Relaxed crystal structures

NaAsSeS (Cc), relaxed in r2SCAN+rVV10:
{"group": "Cc", "cell": {"a": 12.812, "b": 5.736, "c": 5.705, "beta": 112.49}, "sites": [["Na", "4a", 0, 0.2365, 0], ["As", "4a", 0.2066, 0.2819, 0.6645], ["Se", "4a", 0.2503, 0.3, 0.2764], ["S", "4a", 0.0228, 0.2649, 0.5201]]}

Cd2SeS (Pmc21), relaxed in r2SCAN+rVV10:
{"group": "Pmc2_1", "cell": {"a": 4.229, "b": 7.324, "c": 6.89}, "sites": [["Cd", "2a", 0, 0.3413, 0], ["Cd", "2b", 0.5, 0.8248, -0.0174], ["S", "2a", 0, 0.3354, 0.3683], ["Se", "2b", 0.5, 0.8318, 0.3665]]}

BaCu2SeS (Pnma), relaxed in r2SCAN+rVV10:
{"group": "Pnma", "cell": {"a": 9.363, "b": 4.085, "c": 10.494}, "sites": [["Ba", "4c", 0.2556, 0.75, 0.3243], ["Cu", "4c", 0.0548, 0.25, 0.0993], ["Cu", "4c", 0.4123, 0.75, 0.0423], ["Se", "4c", 0.4762, 0.25, 0.1714], ["S", "4c", 0.1584, 0.75, 0.0394]]}

NaNbSeS (P63mc), relaxed in r2SCAN+rVV10:
{"group": "P6_3mc", "cell": {"a": 3.48, "c": 14.355}, "sites": [["Na", "2a", 0, 0, 0], ["Nb", "2b", "1/3", "2/3", 0.7367], ["S", "2b", "1/3", "2/3", 0.1307], ["Se", "2b", "1/3", "2/3", 0.3532]]}

BaCu2SeS (I4mm), relaxed in r2SCAN+rVV10:
{"group": "I4mm", "cell": {"a": 3.936, "c": 12.87}, "sites": [["Ba", "2a", 0, 0, 0], ["Cu", "4b", 0, 0.5, 0.2368], ["S", "2a", 0, 0, 0.635], ["Se", "2a", 0, 0, 0.3578]]}

K3Cu3Se2S (Cmcm), relaxed in r2SCAN+rVV10:
{"group": "Cmcm", "cell": {"a": 12.223, "b": 7.057, "c": 9.49}, "sites": [["K", "4a", 0, 0, 0], ["K", "8e", 0.3347, 0, 0], ["Cu", "4c", 0, 0.6526, 0.25], ["Cu", "8g", 0.3405, 0.6739, 0.25], ["S", "4c", 0, 0.3335, 0.25], ["Se", "8g", 0.3333, 0.3335, 0.25]]}

Na3Cu3Se2S (Cmcm), relaxed in r2SCAN+rVV10:
{"group": "Cmcm", "cell": {"a": 12.062, "b": 6.964, "c": 8.043}, "sites": [["Na", "4a", 0, 0, 0], ["Na", "8e", 0.3344, 0, 0], ["Cu", "4c", 0, 0.6526, 0.25], ["Cu", "8g", 0.3404, 0.6737, 0.25], ["S", "4c", 0, 0.3336, 0.25], ["Se", "8g", 0.3334, 0.3333, 0.25]]}

K3Cu3SeS2 (Cmcm), relaxed in r2SCAN+rVV10:
{"group": "Cmcm", "cell": {"a": 12.026, "b": 6.944, "c": 9.446}, "sites": [["K", "4a", 0, 0, 0], ["K", "8e", 0.3319, 0, 0], ["Cu", "4c", 0, 0.6817, 0.25], ["Cu", "8g", 0.3259, 0.6594, 0.25], ["Se", "4c", 0, 0.3336, 0.25], ["S", "8g", 0.3334, 0.3335, 0.25]]}

Cu3PSe2S2 (Pmn21), relaxed in r2SCAN+rVV10:
{"group": "Pmn2_1", "cell": {"a": 7.329, "b": 6.479, "c": 6.216}, "sites": [["P", "2a", 0, 0.8187, 0], ["Cu", "2a", 0, 0.1728, 0.4911], ["Cu", "4b", 0.247, 0.3399, 1.0302], ["Se", "2a", 0, 0.8246, 0.3612], ["Se", "2a", 0, 0.1438, 0.8778], ["S", "4b", 0.2354, 0.6614, 0.8901]]}

K3Cu3Se2S (Cmcm), relaxed in r2SCAN+rVV10:
{"group": "Cmcm", "cell": {"a": 4.746, "b": 14.493, "c": 14.675}, "sites": [["K", "4c", 0, 0.3444, 0.25], ["K", "8f", 0, 0.3549, 0.5882], ["Cu", "4a", 0, 0, 0], ["Cu", "8f", 0, 0.0004, 0.167], ["Se", "8f", 0, 0.1313, 0.5833], ["S", "4c", 0, 0.1225, 0.25]]}

Rb3Cu3Se2S (Cmcm), no spin, relaxed in r2SCAN+rVV10:
{"group": "Cmcm", "cell": {"a": 5.028, "b": 14.804, "c": 14.92}, "sites": [["Rb", "4c", 0, 0.3458, 0.25], ["Rb", "8f", 0, 0.3573, 0.5882], ["Cu", "4a", 0, 0, 0], ["Cu", "8f", 0, -0.0003, 0.1671], ["Se", "8f", 0, 0.128, 0.5829], ["S", "4c", 0, 0.1182, 0.25]]}

K3Cu3Se2S (Pmmn), relaxed in r2SCAN+rVV10:
{"group": "Pmmn", "origin": 2, "cell": {"a": 14.482, "b": 4.091, "c": 7.377}, "sites": [["K", "2a", 0.25, 0.25, 0.5473], ["K", "4f", 0.5746, 0.25, 0.7614], ["Cu", "2b", 0.25, 0.75, -0.0643], ["Cu", "4f", 0.3479, 0.25, -0.097], ["S", "2a", 0.25, 0.25, 0.1447], ["Se", "4f", 0.6001, 0.25, 0.2435]]}
